Relaxed point defects in Zr3Ni3Sb4 (I-43d)

Each is one defect in a periodic cell, named by the atoms that it adds and removes. Nearby atoms may have rearranged, and its site needn't be the most stable one. Unless it was free, the lattice is the bulk crystal's, which may come from another functional.

Zr in place of one Ni atom (Ni23Sb32Zr25, charge -1, atomic moments summing to 0.7 μB), loosely relaxed in r2SCAN:
80
Lattice="-9.0928 -9.0928 0 -9.0928 0 -9.0928 0 -9.0928 -9.0928" pbc="T T T"
Sb -17.452 -17.431 -17.464
Zr -12.545 -13.6 -15.916
Ni -10.236 -9.081 -15.949
Sb -15.205 -15.181 -15.208
Ni -13.625 -11.353 -14.774
Zr -9.109 -6.818 -14.764
Sb -9.906 -12.752 -14.382
Sb -8.354 -9.821 -14.417
Zr -11.383 -10.165 -13.654
Ni -6.823 -7.956 -13.68
Ni -11.389 -14.684 -13.596
Zr -15.841 -12.69 -13.634
Sb -12.915 -12.863 -12.859
Sb -14.348 -9.827 -12.884
Sb -5.304 -9.831 -12.918
Zr -13.653 -15.915 -12.49
Ni -9.097 -11.326 -12.509
Sb -10.618 -7.566 -12.116
Sb -7.553 -6.104 -12.112
Zr -10.237 -13.63 -11.368
Ni -12.493 -9.076 -11.366
Zr -7.921 -9.131 -11.431
Ni -3.393 -9.121 -11.401
Zr -10.293 -4.568 -11.362
Ni -14.761 -13.673 -11.333
Sb -7.558 -12.125 -10.675
Sb -16.622 -12.144 -10.594
Sb -10.637 -10.616 -10.633
Ni -9.116 -15.924 -10.262
Ni -9.109 -6.76 -10.274
Zr -13.627 -11.362 -10.2
Zr -4.53 -11.379 -10.234
Sb -5.26 -8.356 -9.869
Sb -12.889 -14.396 -9.828
Sb -14.379 -8.346 -9.836
Sb -12.915 -5.283 -9.841
Ni -6.743 -10.272 -9.187
Zr -6.854 -14.758 -9.11
Ni -11.379 -12.502 -9.107
Ni -15.915 -10.216 -9.103
Zr -11.365 -7.932 -9.061
Zr -2.265 -7.937 -9.118
Zr -6.826 -5.67 -9.097
Ni -11.38 -3.411 -9.086
Sb -8.253 -8.354 -8.559
Sb -9.847 -14.387 -8.373
Sb -9.839 -5.279 -8.351
Zr -9.076 -11.378 -8.081
Ni -13.683 -6.785 -7.983
Ni -4.549 -6.84 -7.968
Zr -9.09 -2.25 -7.97
Sb -6.08 -12.112 -7.571
Sb -3.031 -10.605 -7.577
Sb -6.064 -2.997 -7.581
Sb -12.062 -10.602 -7.515
Ni -7.979 -13.647 -6.858
Zr -5.727 -9.083 -6.859
Zr -14.778 -9.083 -6.835
Ni -7.973 -4.46 -6.836
Zr -3.425 -4.544 -6.828
Zr -9.912 -8.941 -6.479
Sb -3.028 -7.564 -6.097
Sb -6.093 -6.086 -6.099
Sb -12.229 -7.435 -6.029
Ni -4.591 -2.305 -5.682
Zr -9.102 -6.415 -5.54
Sb -9.842 -12.937 -5.293
Sb -8.037 -10.218 -5.091
Ni -6.854 -7.99 -4.595
Ni -2.297 -5.71 -4.563
Zr -6.838 -3.398 -4.563
Zr -11.484 -10.491 -4.444
Sb -3.865 -3.881 -3.825
Zr -4.543 -6.849 -3.398
Ni -9.125 -11.533 -3.306
Sb -10.628 -7.593 -3.084
Sb -7.549 -6.117 -3.011
Zr -7.94 -9.129 -2.262
Ni -5.702 -4.566 -2.294
Sb -1.526 -1.543 -1.508

Zr in place of one Ni atom (Ni23Sb32Zr25, charge -3, atomic moments summing to 0.7 μB), loosely relaxed in r2SCAN:
80
Lattice="-9.0928 -9.0928 0 -9.0928 0 -9.0928 0 -9.0928 -9.0928" pbc="T T T"
Sb -17.445 -17.434 -17.411
Zr -12.527 -13.623 -15.921
Ni -10.243 -9.097 -15.928
Sb -15.199 -15.163 -15.191
Ni -13.652 -11.345 -14.779
Zr -9.114 -6.806 -14.759
Sb -9.865 -12.875 -14.383
Sb -8.353 -9.843 -14.418
Zr -11.377 -10.223 -13.652
Ni -6.824 -7.96 -13.688
Ni -11.392 -14.74 -13.604
Zr -15.892 -12.571 -13.639
Sb -12.914 -12.884 -12.894
Sb -14.324 -9.828 -12.864
Sb -5.294 -9.834 -12.915
Zr -13.643 -15.928 -12.505
Ni -9.087 -11.362 -12.529
Sb -10.612 -16.657 -12.098
Sb -10.606 -7.562 -12.128
Sb -7.543 -6.071 -12.146
Zr -7.911 -9.127 -11.462
Ni -14.767 -13.645 -11.375
Zr -10.219 -13.64 -11.369
Ni -3.386 -9.108 -11.397
Zr -10.285 -4.535 -11.38
Ni -12.472 -9.077 -11.349
Sb -7.53 -12.109 -10.692
Sb -10.635 -10.631 -10.655
Sb -16.628 -12.121 -10.594
Ni -9.103 -6.706 -10.317
Ni -9.09 -15.918 -10.206
Zr -13.65 -11.359 -10.207
Zr -4.512 -11.367 -10.246
Sb -5.247 -8.354 -9.863
Sb -12.922 -14.418 -9.843
Sb -14.367 -8.345 -9.807
Sb -12.919 -5.262 -9.825
Ni -11.409 -12.554 -9.163
Ni -6.74 -10.254 -9.195
Zr -6.849 -14.717 -9.086
Ni -15.914 -10.225 -9.061
Zr -2.262 -7.945 -9.091
Zr -11.373 -7.836 -9.108
Zr -6.824 -5.633 -9.1
Ni -11.374 -3.395 -9.099
Sb -8.211 -8.273 -8.619
Sb -9.865 -14.404 -8.35
Sb -9.849 -5.284 -8.346
Zr -9.115 -11.463 -8.214
Ni -13.691 -6.768 -7.965
Ni -4.562 -6.85 -7.951
Zr -9.104 -2.28 -7.937
Sb -6.106 -12.079 -7.56
Sb -12.176 -10.71 -7.585
Sb -3.038 -10.61 -7.57
Sb -6.099 -3.035 -7.559
Ni -7.989 -13.63 -6.834
Zr -14.748 -9.097 -6.819
Zr -9.985 -9.144 -6.816
Zr -5.783 -9.087 -6.809
Zr -3.447 -4.589 -6.819
Ni -7.99 -4.543 -6.819
Sb -3.034 -7.582 -6.075
Sb -12.155 -7.513 -6.059
Sb -6.109 -6.097 -6.081
Ni -4.614 -2.333 -5.664
Zr -9.117 -6.724 -5.484
Sb -9.854 -12.856 -5.321
Sb -8.158 -9.924 -4.994
Ni -2.278 -5.692 -4.573
Zr -6.839 -3.443 -4.564
Zr -11.451 -10.355 -4.519
Ni -6.728 -7.919 -4.456
Sb -3.834 -3.851 -3.813
Ni -9.1 -11.482 -3.324
Zr -4.522 -6.826 -3.343
Sb -7.542 -6.071 -2.955
Ni -5.675 -4.557 -2.271
Zr -7.898 -9.071 -2.174
Sb -1.511 -1.52 -1.519

Zr in place of one Sb atom (Ni24Sb31Zr25, charge -1, atomic moments summing to 1.5 μB), relaxed in r2SCAN:
80
Lattice="-9.0928 -9.0928 0 -9.0928 0 -9.0928 0 -9.0928 -9.0928" pbc="T T T"
Zr -17.2 -17.182 -17.184
Sb -12.113 -10.633 -16.632
Zr -12.517 -13.653 -15.943
Ni -10.241 -9.05 -15.946
Sb -15.266 -15.266 -15.271
Ni -13.663 -11.385 -14.777
Zr -9.218 -6.81 -14.609
Sb -8.353 -9.806 -14.453
Sb -9.847 -12.892 -14.401
Ni -11.381 -14.777 -13.673
Ni -6.81 -7.984 -13.66
Zr -15.931 -12.535 -13.647
Zr -11.397 -10.241 -13.633
Sb -12.923 -12.927 -12.928
Sb -14.394 -9.847 -12.898
Sb -5.279 -9.849 -12.894
Zr -13.647 -15.942 -12.5
Ni -9.099 -11.344 -12.538
Sb -10.625 -16.632 -12.114
Sb -10.667 -7.559 -12.059
Sb -7.557 -6.096 -12.103
Ni -14.776 -13.664 -11.393
Zr -10.248 -13.621 -11.399
Ni -12.528 -9.109 -11.357
Zr -7.968 -9.094 -11.396
Ni -3.39 -9.104 -11.385
Zr -10.226 -4.515 -11.361
Sb -7.556 -12.057 -10.678
Sb -16.627 -12.11 -10.63
Sb -10.628 -10.631 -10.636
Ni -9.05 -15.947 -10.239
Zr -13.625 -11.387 -10.238
Zr -4.524 -11.344 -10.208
Ni -9.098 -6.82 -10.226
Sb -12.894 -14.399 -9.851
Sb -12.888 -5.278 -9.854
Sb -14.449 -8.354 -9.808
Sb -5.266 -8.353 -9.837
Zr -6.805 -14.604 -9.224
Ni -11.337 -12.535 -9.115
Ni -15.933 -10.235 -9.064
Ni -6.823 -10.224 -9.112
Zr -11.38 -7.959 -9.086
Zr -2.195 -7.956 -9.072
Zr -6.826 -5.687 -9.098
Ni -11.37 -3.393 -9.107
Sb -9.803 -14.45 -8.367
Sb -8.355 -8.356 -8.364
Sb -9.832 -5.264 -8.361
Ni -13.649 -6.815 -7.989
Ni -4.545 -6.823 -7.96
Zr -9.076 -11.388 -7.948
Zr -9.064 -2.189 -7.933
Sb -6.09 -12.101 -7.559
Sb -12.06 -10.672 -7.568
Sb -6.051 -3.043 -7.583
Ni -7.985 -13.66 -6.834
Zr -14.618 -9.202 -6.804
Ni -10.222 -9.097 -6.837
Zr -5.696 -9.089 -6.823
Zr -3.395 -4.58 -6.828
Ni -7.956 -4.548 -6.832
Sb -12.098 -7.553 -6.1
Sb -3.051 -7.577 -6.054
Sb -6.083 -6.084 -6.088
Zr -9.095 -6.819 -5.672
Ni -4.507 -2.312 -5.682
Sb -9.847 -12.891 -5.284
Sb -8.354 -9.836 -5.273
Ni -6.814 -7.958 -4.558
Zr -6.813 -3.415 -4.582
Zr -11.356 -10.216 -4.532
Ni -2.31 -5.68 -4.519
Sb -3.799 -3.801 -3.803
Ni -9.095 -11.373 -3.397
Zr -4.58 -6.828 -3.382
Sb -7.577 -6.061 -3.046
Ni -5.678 -4.51 -2.323
Zr -7.945 -9.084 -2.187
Sb -1.507 -1.512 -1.511

Zr in place of one Sb atom (Ni24Sb31Zr25, charge -3), relaxed in r2SCAN:
80
Lattice="-9.0928 -9.0928 0 -9.0928 0 -9.0928 0 -9.0928 -9.0928" pbc="T T T"
Zr -17.187 -17.18 -17.159
Sb -12.118 -10.642 -16.622
Zr -12.517 -13.653 -15.936
Ni -10.263 -9.087 -15.933
Sb -15.264 -15.258 -15.264
Ni -13.667 -11.376 -14.763
Zr -9.201 -6.811 -14.608
Sb -8.342 -9.803 -14.466
Sb -9.849 -12.876 -14.389
Ni -11.381 -14.768 -13.669
Ni -6.817 -7.975 -13.658
Zr -15.928 -12.531 -13.646
Zr -11.387 -10.218 -13.632
Sb -12.922 -12.923 -12.921
Sb -14.386 -9.84 -12.883
Sb -5.284 -9.846 -12.893
Zr -13.647 -15.94 -12.496
Ni -9.097 -11.324 -12.531
Sb -10.632 -16.626 -12.115
Sb -7.558 -6.091 -12.093
Sb -10.667 -7.547 -12.045
Ni -14.769 -13.669 -11.385
Zr -10.238 -13.622 -11.388
Zr -7.971 -9.092 -11.402
Ni -3.389 -9.104 -11.384
Zr -10.227 -4.511 -11.352
Ni -12.526 -9.098 -11.334
Sb -7.548 -12.05 -10.674
Sb -16.621 -12.116 -10.635
Sb -10.628 -10.626 -10.631
Ni -9.08 -15.928 -10.258
Zr -13.623 -11.376 -10.236
Zr -4.524 -11.34 -10.201
Ni -9.098 -6.812 -10.213
Sb -12.888 -14.394 -9.844
Sb -14.462 -8.344 -9.795
Sb -5.252 -8.346 -9.825
Sb -12.894 -5.281 -9.843
Zr -6.817 -14.602 -9.198
Ni -11.324 -12.533 -9.11
Ni -15.905 -10.265 -9.089
Ni -6.819 -10.213 -9.105
Zr -11.388 -7.961 -9.079
Zr -2.154 -7.954 -9.059
Zr -6.821 -5.675 -9.09
Ni -11.372 -3.391 -9.106
Sb -8.352 -8.348 -8.357
Sb -9.828 -5.25 -8.351
Sb -9.798 -14.467 -8.347
Ni -13.645 -6.821 -7.976
Zr -9.073 -11.396 -7.949
Ni -4.541 -6.815 -7.948
Zr -9.039 -2.15 -7.928
Sb -6.083 -12.093 -7.555
Sb -12.054 -10.671 -7.558
Sb -6.043 -3.041 -7.567
Ni -7.978 -13.651 -6.835
Zr -14.614 -9.184 -6.804
Ni -10.213 -9.096 -6.828
Zr -5.687 -9.085 -6.814
Zr -3.384 -4.578 -6.818
Ni -7.953 -4.548 -6.815
Sb -12.093 -7.556 -6.09
Sb -6.073 -6.076 -6.071
Sb -3.037 -7.571 -6.046
Zr -9.095 -6.81 -5.66
Ni -4.487 -2.326 -5.672
Sb -9.844 -12.883 -5.284
Sb -8.347 -9.834 -5.258
Zr -6.812 -3.405 -4.581
Zr -11.35 -10.209 -4.53
Ni -6.812 -7.953 -4.548
Ni -2.315 -5.672 -4.505
Sb -3.792 -3.795 -3.789
Ni -9.099 -11.372 -3.389
Zr -4.58 -6.816 -3.367
Sb -7.575 -6.055 -3.033
Ni -5.677 -4.499 -2.326
Zr -7.94 -9.065 -2.145
Sb -1.504 -1.507 -1.504

Zr in place of one Sb atom (Ni24Sb31Zr25, charge -2, atomic moments summing to 0.8 μB), relaxed in r2SCAN:
80
Lattice="-9.0928 -9.0928 0 -9.0928 0 -9.0928 0 -9.0928 -9.0928" pbc="T T T"
Zr -17.187 -17.192 -17.159
Sb -12.114 -10.635 -16.622
Zr -12.517 -13.651 -15.935
Ni -10.251 -9.064 -15.919
Sb -15.265 -15.257 -15.26
Ni -13.664 -11.38 -14.766
Zr -9.208 -6.809 -14.609
Sb -9.845 -12.879 -14.392
Sb -8.343 -9.802 -14.45
Ni -11.379 -14.77 -13.668
Zr -15.925 -12.527 -13.643
Zr -11.39 -10.236 -13.625
Ni -6.812 -7.973 -13.646
Sb -12.92 -12.922 -12.919
Sb -14.388 -9.84 -12.887
Sb -5.282 -9.846 -12.888
Zr -13.642 -15.937 -12.492
Ni -9.094 -11.331 -12.528
Sb -10.625 -16.628 -12.112
Sb -7.556 -6.091 -12.092
Sb -10.666 -7.555 -12.05
Ni -14.771 -13.662 -11.386
Zr -10.235 -13.624 -11.391
Zr -7.964 -9.093 -11.391
Ni -3.386 -9.102 -11.383
Zr -10.226 -4.513 -11.351
Ni -12.527 -9.105 -11.341
Sb -7.549 -12.051 -10.672
Sb -16.624 -12.111 -10.629
Sb -10.626 -10.627 -10.627
Ni -9.061 -15.938 -10.249
Zr -13.624 -11.377 -10.226
Zr -4.525 -11.338 -10.201
Ni -9.097 -6.817 -10.217
Sb -12.886 -14.392 -9.844
Sb -14.46 -8.346 -9.8
Sb -5.252 -8.347 -9.826
Sb -12.891 -5.279 -9.847
Zr -6.81 -14.601 -9.212
Ni -11.324 -12.532 -9.108
Ni -15.933 -10.243 -9.076
Ni -6.817 -10.216 -9.103
Zr -11.385 -7.956 -9.078
Zr -2.155 -7.95 -9.062
Zr -6.82 -5.677 -9.091
Ni -11.373 -3.392 -9.101
Sb -9.792 -14.455 -8.359
Sb -8.349 -8.349 -8.356
Sb -9.829 -5.257 -8.355
Ni -13.658 -6.814 -7.98
Ni -4.54 -6.814 -7.952
Zr -9.071 -11.389 -7.944
Zr -9.062 -2.172 -7.926
Sb -6.083 -12.095 -7.554
Sb -12.056 -10.669 -7.559
Sb -6.051 -3.033 -7.572
Ni -7.979 -13.648 -6.827
Zr -14.611 -9.18 -6.793
Ni -10.215 -9.095 -6.831
Zr -5.686 -9.083 -6.816
Zr -3.396 -4.575 -6.821
Ni -7.954 -4.545 -6.822
Sb -12.094 -7.553 -6.093
Sb -3.046 -7.572 -6.05
Sb -6.076 -6.076 -6.078
Zr -9.094 -6.81 -5.664
Ni -4.497 -2.315 -5.673
Sb -9.843 -12.889 -5.28
Sb -8.349 -9.833 -5.263
Ni -6.811 -7.952 -4.552
Zr -6.808 -3.405 -4.574
Zr -11.353 -10.212 -4.528
Ni -2.308 -5.678 -4.513
Sb -3.792 -3.797 -3.794
Ni -9.097 -11.373 -3.39
Zr -4.581 -6.82 -3.371
Sb -7.571 -6.054 -3.037
Ni -5.673 -4.497 -2.325
Zr -7.946 -9.076 -2.177
Sb -1.507 -1.51 -1.504

Ni in place of one Zr atom (Ni25Sb32Zr23, charge +2), relaxed in r2SCAN:
80
Lattice="-9.0928 -9.0928 0 -9.0928 0 -9.0928 0 -9.0928 -9.0928" pbc="T T T"
Sb -17.447 -17.527 -17.451
Sb -12.099 -10.613 -16.659
Zr -12.417 -13.647 -15.961
Ni -10.228 -9.062 -15.911
Sb -15.307 -15.494 -15.374
Ni -13.631 -11.37 -14.785
Zr -9.176 -6.765 -14.687
Sb -9.796 -12.893 -14.376
Sb -8.493 -9.742 -14.244
Zr -11.442 -10.262 -13.655
Ni -11.311 -14.757 -13.627
Zr -15.958 -12.445 -13.643
Ni -6.848 -7.984 -13.622
Sb -12.959 -12.981 -12.97
Sb -5.259 -9.767 -12.971
Sb -14.381 -9.821 -12.909
Zr -13.593 -15.953 -12.5
Ni -9.079 -11.393 -12.502
Sb -10.598 -16.64 -12.077
Sb -10.645 -7.552 -12.082
Sb -7.534 -6.08 -12.111
Zr -10.208 -13.65 -11.36
Ni -14.777 -13.636 -11.378
Ni -12.494 -9.12 -11.407
Ni -3.396 -9.077 -11.357
Zr -10.23 -4.539 -11.378
Zr -7.936 -9.085 -11.304
Sb -7.522 -12.073 -10.653
Sb -10.644 -10.669 -10.658
Sb -16.631 -12.107 -10.643
Ni -9.051 -15.927 -10.193
Zr -13.632 -11.353 -10.196
Zr -4.536 -11.337 -10.228
Ni -9.077 -6.821 -10.238
Sb -12.879 -5.267 -9.867
Sb -12.909 -14.355 -9.821
Sb -14.334 -8.372 -9.797
Sb -5.277 -8.354 -9.825
Ni -15.918 -10.226 -9.152
Zr -6.77 -14.719 -9.143
Ni -11.328 -12.518 -9.089
Ni -6.807 -10.24 -9.076
Zr -11.379 -7.975 -9.072
Zr -2.278 -7.925 -9.072
Zr -6.822 -5.702 -9.091
Ni -11.354 -3.396 -9.108
Sb -9.815 -5.285 -8.374
Sb -9.776 -14.355 -8.347
Sb -8.368 -8.369 -8.349
Ni -13.553 -6.764 -7.958
Ni -4.544 -6.812 -7.957
Zr -9.099 -2.278 -7.962
Zr -9.08 -11.365 -7.926
Sb -12.103 -10.622 -7.572
Sb -6.065 -12.143 -7.536
Sb -6.109 -2.942 -7.537
Ni -7.923 -13.673 -6.767
Ni -10.241 -9.087 -6.825
Zr -5.678 -9.092 -6.823
Ni -7.949 -4.545 -6.839
Zr -3.435 -4.506 -6.81
Ni -6.54 -0.407 -6.688
Sb -3.026 -7.543 -6.082
Sb -6.083 -6.074 -6.095
Sb -12.083 -7.525 -6.048
Zr -9.087 -6.813 -5.671
Ni -4.574 -2.237 -5.702
Sb -9.843 -12.878 -5.281
Sb -8.361 -9.815 -5.286
Ni -6.816 -7.941 -4.558
Zr -6.78 -3.413 -4.558
Zr -11.388 -10.197 -4.547
Ni -2.291 -5.668 -4.546
Sb -3.811 -3.78 -3.823
Ni -9.083 -11.349 -3.402
Zr -4.56 -6.826 -3.38
Sb -7.549 -6.074 -3.003
Zr -7.902 -9.073 -2.283
Ni -5.666 -4.521 -2.299
Sb -1.532 -1.525 -1.543

Ni in place of one Zr atom (Ni25Sb32Zr23, charge -2, atomic moments summing to 1.7 μB), loosely relaxed in r2SCAN:
80
Lattice="-9.0928 -9.0928 0 -9.0928 0 -9.0928 0 -9.0928 -9.0928" pbc="T T T"
Sb -17.406 -17.443 -17.403
Sb -12.115 -10.631 -16.657
Zr -12.505 -13.669 -15.911
Ni -10.253 -9.08 -15.94
Sb -15.184 -15.24 -15.207
Ni -13.652 -11.359 -14.775
Zr -9.089 -6.774 -14.768
Sb -9.812 -12.877 -14.388
Sb -8.503 -9.762 -14.279
Zr -15.894 -12.53 -13.664
Ni -11.333 -14.746 -13.648
Zr -11.435 -10.236 -13.631
Ni -6.856 -7.979 -13.65
Sb -5.283 -9.797 -12.983
Sb -12.904 -12.904 -12.908
Sb -14.398 -9.826 -12.886
Zr -13.63 -15.922 -12.546
Ni -9.098 -11.38 -12.491
Sb -10.619 -16.643 -12.111
Sb -10.63 -7.547 -12.094
Sb -7.555 -6.084 -12.116
Ni -14.769 -13.648 -11.384
Zr -10.219 -13.626 -11.373
Ni -12.503 -9.092 -11.385
Ni -3.409 -9.089 -11.384
Zr -10.226 -4.531 -11.363
Zr -7.938 -9.094 -11.343
Sb -16.644 -12.116 -10.644
Sb -7.55 -12.092 -10.631
Sb -10.628 -10.628 -10.63
Ni -9.085 -15.926 -10.227
Zr -13.63 -11.344 -10.211
Zr -4.547 -11.337 -10.239
Ni -9.087 -6.814 -10.227
Sb -12.887 -5.257 -9.869
Sb -12.891 -14.379 -9.84
Sb -14.352 -8.355 -9.757
Sb -5.28 -8.339 -9.849
Zr -6.787 -14.767 -9.082
Ni -11.335 -12.513 -9.108
Ni -15.937 -10.234 -9.144
Ni -6.805 -10.22 -9.101
Zr -11.388 -7.958 -9.062
Zr -2.247 -7.959 -9.092
Zr -6.832 -5.687 -9.097
Ni -11.356 -3.394 -9.11
Sb -9.81 -14.381 -8.363
Sb -9.835 -5.276 -8.355
Sb -8.351 -8.35 -8.348
Ni -4.545 -6.812 -7.961
Ni -13.559 -6.72 -7.957
Zr -9.098 -11.368 -7.942
Zr -9.081 -2.25 -7.942
Sb -6.072 -12.107 -7.567
Sb -12.103 -10.617 -7.585
Sb -6.062 -3.038 -7.596
Ni -7.954 -13.626 -6.82
Ni -10.225 -9.081 -6.828
Zr -5.689 -9.076 -6.823
Ni -7.947 -4.556 -6.837
Zr -3.384 -4.526 -6.824
Ni -6.467 -0.733 -6.586
Sb -12.105 -7.552 -6.057
Sb -3.019 -7.547 -6.083
Sb -6.074 -6.071 -6.078
Zr -9.098 -6.809 -5.655
Ni -4.546 -2.291 -5.716
Sb -9.836 -12.88 -5.282
Sb -8.35 -9.824 -5.281
Zr -11.393 -10.202 -4.56
Ni -6.813 -7.945 -4.552
Ni -2.274 -5.675 -4.554
Zr -6.793 -3.371 -4.559
Sb -3.808 -3.794 -3.821
Ni -9.084 -11.354 -3.412
Zr -4.554 -6.826 -3.361
Sb -7.551 -6.077 -2.998
Ni -5.684 -4.519 -2.3
Zr -7.926 -9.089 -2.242
Sb -1.528 -1.522 -1.544

Ni in place of one Zr atom (Ni25Sb32Zr23, charge +3, atomic moments summing to 0.9 μB), loosely relaxed in r2SCAN:
80
Lattice="-9.0928 -9.0928 0 -9.0928 0 -9.0928 0 -9.0928 -9.0928" pbc="T T T"
Sb -17.429 -17.521 -17.424
Sb -12.105 -10.616 -16.657
Zr -12.479 -13.619 -15.94
Ni -10.236 -9.071 -15.919
Sb -15.245 -15.334 -15.284
Ni -13.645 -11.364 -14.78
Zr -9.141 -6.76 -14.737
Sb -9.804 -12.901 -14.369
Sb -8.517 -9.728 -14.232
Zr -15.934 -12.479 -13.665
Zr -11.447 -10.259 -13.66
Ni -11.345 -14.765 -13.628
Ni -6.857 -7.978 -13.643
Sb -5.212 -9.711 -13.061
Sb -12.943 -12.948 -12.939
Sb -14.38 -9.813 -12.898
Zr -13.622 -15.904 -12.492
Ni -9.076 -11.392 -12.506
Sb -10.617 -16.649 -12.084
Sb -10.641 -7.554 -12.085
Sb -7.542 -6.075 -12.115
Zr -10.224 -13.661 -11.358
Ni -14.778 -13.648 -11.364
Ni -12.494 -9.107 -11.395
Ni -3.407 -9.095 -11.372
Zr -10.237 -4.556 -11.377
Zr -7.941 -9.05 -11.301
Sb -16.623 -12.097 -10.655
Sb -7.498 -12.05 -10.678
Sb -10.641 -10.667 -10.669
Ni -9.067 -15.938 -10.199
Zr -13.62 -11.345 -10.205
Zr -4.518 -11.337 -10.225
Ni -9.08 -6.815 -10.232
Sb -12.889 -5.269 -9.862
Sb -12.907 -14.354 -9.809
Sb -14.338 -8.376 -9.777
Sb -5.272 -8.355 -9.833
Zr -6.771 -14.744 -9.115
Ni -11.315 -12.509 -9.097
Ni -15.923 -10.236 -9.149
Ni -6.815 -10.226 -9.083
Zr -11.385 -7.974 -9.09
Zr -2.274 -7.932 -9.079
Zr -6.822 -5.71 -9.095
Ni -11.363 -3.401 -9.101
Sb -9.776 -14.355 -8.36
Sb -9.809 -5.267 -8.371
Sb -8.381 -8.37 -8.342
Ni -13.565 -6.758 -7.958
Ni -4.544 -6.816 -7.956
Zr -9.11 -2.272 -7.963
Zr -9.08 -11.361 -7.929
Sb -6.07 -12.12 -7.556
Sb -12.102 -10.631 -7.57
Sb -6.108 -2.968 -7.54
Ni -7.94 -13.629 -6.787
Ni -10.252 -9.095 -6.809
Zr -5.688 -9.102 -6.821
Ni -7.951 -4.555 -6.832
Zr -3.399 -4.511 -6.806
Ni -6.55 -0.569 -6.637
Sb -12.051 -7.487 -6.106
Sb -3.02 -7.543 -6.087
Sb -6.087 -6.088 -6.1
Zr -9.07 -6.823 -5.66
Ni -4.565 -2.275 -5.706
Sb -9.839 -12.879 -5.274
Sb -8.361 -9.824 -5.278
Ni -6.82 -7.948 -4.552
Zr -6.791 -3.422 -4.566
Zr -11.357 -10.242 -4.545
Ni -2.274 -5.678 -4.547
Sb -3.821 -3.801 -3.822
Ni -9.082 -11.356 -3.396
Zr -4.558 -6.831 -3.387
Sb -7.545 -6.084 -2.985
Zr -7.911 -9.068 -2.265
Ni -5.668 -4.527 -2.296
Sb -1.539 -1.536 -1.547

Ni in place of one Zr atom (Ni25Sb32Zr23, charge -1, atomic moments summing to 1 μB), loosely relaxed in r2SCAN:
80
Lattice="-9.0928 -9.0928 0 -9.0928 0 -9.0928 0 -9.0928 -9.0928" pbc="T T T"
Sb -17.413 -17.452 -17.405
Sb -12.117 -10.635 -16.663
Zr -12.511 -13.672 -15.907
Ni -10.251 -9.09 -15.943
Sb -15.188 -15.223 -15.205
Ni -13.647 -11.362 -14.774
Zr -9.097 -6.757 -14.777
Sb -9.801 -12.88 -14.397
Sb -8.517 -9.725 -14.261
Zr -15.899 -12.518 -13.661
Ni -6.843 -7.981 -13.668
Ni -11.33 -14.742 -13.649
Zr -11.443 -10.241 -13.639
Sb -5.287 -9.802 -12.976
Sb -12.902 -12.906 -12.907
Sb -14.399 -9.822 -12.891
Zr -13.621 -15.927 -12.545
Ni -9.077 -11.383 -12.507
Sb -10.62 -16.64 -12.11
Sb -10.633 -7.548 -12.093
Sb -7.535 -6.084 -12.127
Ni -14.769 -13.642 -11.384
Zr -10.208 -13.628 -11.377
Ni -12.499 -9.101 -11.39
Ni -3.411 -9.088 -11.384
Zr -10.223 -4.532 -11.37
Zr -7.935 -9.097 -11.323
Sb -16.644 -12.119 -10.641
Sb -7.54 -12.097 -10.633
Sb -10.625 -10.638 -10.643
Ni -9.087 -15.926 -10.225
Zr -13.628 -11.341 -10.209
Zr -4.549 -11.344 -10.237
Ni -9.075 -6.818 -10.242
Sb -12.895 -5.266 -9.86
Sb -12.902 -14.363 -9.831
Sb -14.351 -8.363 -9.77
Sb -5.277 -8.342 -9.846
Zr -6.798 -14.766 -9.077
Ni -11.33 -12.51 -9.107
Ni -15.941 -10.228 -9.141
Ni -6.805 -10.223 -9.098
Zr -11.389 -7.955 -9.064
Zr -2.251 -7.958 -9.087
Zr -6.834 -5.697 -9.095
Ni -11.36 -3.403 -9.117
Sb -9.811 -14.377 -8.365
Sb -8.352 -8.352 -8.351
Sb -9.833 -5.282 -8.366
Ni -4.545 -6.81 -7.96
Zr -9.11 -2.263 -7.967
Zr -9.097 -11.365 -7.948
Ni -13.573 -6.741 -7.948
Sb -6.072 -12.109 -7.564
Sb -12.102 -10.615 -7.587
Sb -6.09 -2.999 -7.568
Ni -7.949 -4.559 -6.85
Ni -7.96 -13.618 -6.82
Ni -10.224 -9.082 -6.83
Zr -5.683 -9.08 -6.824
Zr -3.396 -4.517 -6.813
Ni -6.443 -0.686 -6.525
Sb -12.098 -7.553 -6.054
Sb -3.014 -7.549 -6.088
Sb -6.08 -6.073 -6.083
Zr -9.097 -6.81 -5.66
Ni -4.539 -2.292 -5.707
Sb -9.84 -12.875 -5.284
Sb -8.35 -9.822 -5.284
Zr -11.389 -10.196 -4.56
Ni -6.815 -7.943 -4.555
Ni -2.271 -5.678 -4.559
Zr -6.785 -3.409 -4.542
Sb -3.801 -3.802 -3.815
Ni -9.085 -11.353 -3.41
Zr -4.55 -6.829 -3.367
Sb -7.549 -6.083 -2.998
Ni -5.679 -4.529 -2.297
Zr -7.931 -9.087 -2.241
Sb -1.533 -1.523 -1.547
